Relaxed crystal structures

Ba7SrTi8O24 (I4mm), relaxed in r2SCAN+rVV10:
{"group": "I4mm", "cell": {"a": 7.918, "c": 16.172}, "sites": [["Ba", "2a", 0, 0, 0], ["Ba", "2a", 0, 0, 0.2489], ["Ba", "2a", 0, 0, 0.4982], ["Ba", "4b", 0, 0.5, 0.249], ["Ba", "4b", 0, 0.5, 0.4991], ["Sr", "2a", 0, 0, 0.7518], ["Ti", "8c", 0.2484, 0.2484, 0.6288], ["Ti", "8c", 0.2489, 0.2489, 0.8773], ["O", "8c", 0.2459, 0.2459, 0.7424], ["O", "8c", 0.2495, 0.2495, 0.9915], ["O", "8d", 0.2466, 0, 0.8683], ["O", "8d", 0.2478, 0, 0.6203], ["O", "8d", 0.2511, 0, 0.121], ["O", "8d", 0.2511, 0, 0.3691]]}

Sr2YSbO6 (P21/c), relaxed in r2SCAN+rVV10:
{"group": "P2_1/c", "cell": {"a": 5.799, "b": 5.846, "c": 10.042, "beta": 125.05}, "sites": [["Sr", "4e", 0.2581, 0.0329, 0.7505], ["Y", "2a", 0, 0, 0], ["Sb", "2d", 0.5, 0, 0.5], ["O", "4e", 0.1888, 0.0199, 0.2649], ["O", "4e", 0.2677, 0.7002, 0.0392], ["O", "4e", 0.3444, 0.2271, 0.0414]]}

Sr4MoO6 (R-3c), relaxed in r2SCAN+rVV10:
{"group": "R-3c", "cell": {"a": 9.785, "c": 11.884}, "sites": [["Sr", "6a", 0, 0, 0.25], ["Sr", "18e", 0.3616, 0, 0.25], ["Mo", "6b", 0, 0, 0], ["O", "36f", 0.0265, 0.184, 0.4006]]}

BaSr15O16 (Im-3m), relaxed in r2SCAN+rVV10:
{"group": "Im-3m", "cell": {"a": 10.332}, "sites": [["Ba", "2a", 0, 0, 0], ["Sr", "6b", 0, 0.5, 0.5], ["Sr", "24h", 0, 0.2514, 0.2514], ["O", "12e", 0.2573, 0, 0], ["O", "12d", 0.25, 0, 0.5], ["O", "8c", 0.25, 0.25, 0.25]]}
